Relaxed crystal structures

La2HgBi4 (P-4m2), relaxed in r2SCAN:
{"group": "P-4m2", "cell": {"a": 4.649, "c": 10.487}, "sites": [["La", "2g", 0, 0.5, 0.247], ["Hg", "1a", 0, 0, 0], ["Bi", "1c", 0.5, 0.5, 0.5], ["Bi", "1d", 0, 0, 0.5], ["Bi", "2g", 0, 0.5, 0.8256]]}

La2ZrTiSb2 (P-4m2), relaxed in r2SCAN:
{"group": "P-4m2", "cell": {"a": 4.359, "c": 8.658}, "sites": [["La", "2g", 0, 0.5, 0.3561], ["Ti", "1a", 0, 0, 0], ["Zr", "1b", 0.5, 0.5, 0], ["Sb", "2g", 0, 0.5, 0.7667]]}

La2RuOsGe2 (P-4m2), relaxed in r2SCAN:
{"group": "P-4m2", "cell": {"a": 4.341, "c": 7.095}, "sites": [["La", "2g", 0, 0.5, 0.3076], ["Ru", "1a", 0, 0, 0], ["Os", "1b", 0.5, 0.5, 0], ["Ge", "2g", 0, 0.5, 0.8189]]}

La2RuOsSi2 (P-4m2), relaxed in r2SCAN:
{"group": "P-4m2", "cell": {"a": 4.253, "c": 7.199}, "sites": [["La", "2g", 0, 0.5, 0.3135], ["Ru", "1a", 0, 0, 0], ["Os", "1b", 0.5, 0.5, 0], ["Si", "2g", 0, 0.5, 0.8369]]}

La2ReRuSi2 (P-4m2), relaxed in r2SCAN:
{"group": "P-4m2", "cell": {"a": 4.334, "c": 7.014}, "sites": [["La", "2g", 0, 0.5, 0.3111], ["Ru", "1a", 0, 0, 0], ["Re", "1b", 0.5, 0.5, 0], ["Si", "2g", 0, 0.5, 0.8363]]}

La2Rh4As3P (P-4m2), relaxed in r2SCAN:
{"group": "P-4m2", "cell": {"a": 4.313, "c": 9.801}, "sites": [["La", "2g", 0, 0.5, 0.2589], ["Rh", "1a", 0, 0, 0], ["Rh", "1b", 0.5, 0.5, 0], ["Rh", "2g", 0, 0.5, 0.6074], ["As", "1c", 0.5, 0.5, 0.5], ["P", "1d", 0, 0, 0.5], ["As", "2g", 0, 0.5, 0.8631]]}

La2RhIrGe2 (P-4m2), relaxed in r2SCAN:
{"group": "P-4m2", "cell": {"a": 4.211, "c": 7.476}, "sites": [["La", "2g", 0, 0.5, 0.3118], ["Ir", "1a", 0, 0, 0], ["Rh", "1b", 0.5, 0.5, 0], ["Ge", "2g", 0, 0.5, 0.8089]]}
